Relaxed point defects in Ta5Al3C (P63/mcm)

Each is one defect in a periodic cell, named by the atoms that it adds and removes. Nearby atoms may have rearranged, and its site needn't be the most stable one. Unless it was free, the lattice is the bulk crystal's, which may come from another functional.

One interstitial Ne atom (Al24C8NeTa40), relaxed in r2SCAN with the lattice free:
73
Lattice="-3.9063 6.7337 5.3564 3.8967 -6.747 5.3661 11.676 6.7239 -0.0189" pbc="T T T"
Ta 7.807 4.538 0.014
Ta 10.781 5.217 1.226
Ta 1.871 -0.016 1.323
Al 1.664 2.753 1.349
Al 5.463 3.97 1.262
Ta -0.676 1.558 1.613
Al 8.41 6.645 1.619
C 0.105 -0.053 2.716
C 7.793 -0.019 2.68
Ta 3.942 2.229 2.687
Ta -0.006 4.447 2.672
Ta 7.669 4.382 2.688
C 3.879 6.691 2.692
Ta 7.795 8.974 2.689
Al 10.065 4.061 3.708
Al 2.312 -3.921 3.779
Al 6.217 -2.791 4.021
Ta 0.909 -1.569 4.021
Ta 8.691 -1.57 4.014
Al 3.212 -0.028 4.038
Ta 6.001 -0.036 4.013
Ta 8.681 1.569 4.033
Al 2.312 3.966 4.002
Ta 4.786 5.141 4.009
Ta 2.074 6.727 4.028
Ta 9.898 6.747 4.039
Al 10.956 0.021 4.085
Ta 0.954 1.558 4.082
Al -1.575 2.739 4.08
Al 6.182 2.706 4.123
Al 7.087 6.666 4.061
Ta 4.778 8.234 4.076
Ta 3.887 -2.337 5.347
C 15.534 0.016 5.337
Ta 0.005 8.945 5.345
Ta 7.778 8.954 5.343
C 0.015 -0.037 5.357
C 7.788 -0.014 5.37
Ne 13.272 1.231 5.369
Ta 3.883 2.224 5.373
Ta 11.248 2.448 5.354
Ta 7.953 4.351 5.364
Ta 0.028 4.486 5.352
C 3.865 6.702 5.371
Ta 10.746 5.086 6.599
Al 8.495 6.705 6.588
Ta 6.893 -1.589 6.718
Al 4.596 -0.058 6.68
Ta 1.814 -0.036 6.697
Ta 9.571 -0.024 6.701
Ta -0.883 1.526 6.664
Ta 6.847 1.492 6.724
Al 1.595 2.731 6.74
Al 13.258 3.906 6.655
Al -2.3 3.96 6.697
Al 5.525 3.963 6.656
Ta 3.003 5.135 6.695
Al 0.738 6.731 6.679
Ta 5.672 6.718 6.716
Ta 2.977 8.288 6.716
Al 5.468 9.486 6.671
Al 9.265 2.683 6.988
C 0.091 -0.064 7.991
Ta 3.93 2.215 8.034
Ta 0.034 4.525 8.01
Ta 7.756 8.907 8.011
Ta 7.768 4.555 8.063
Ta 9.972 6.54 9.054
Al 3.175 -0.027 9.362
Ta 0.866 1.536 9.432
Al 6.215 2.752 9.396
Al 10.069 3.906 9.395
Ta 12.591 5.114 9.362
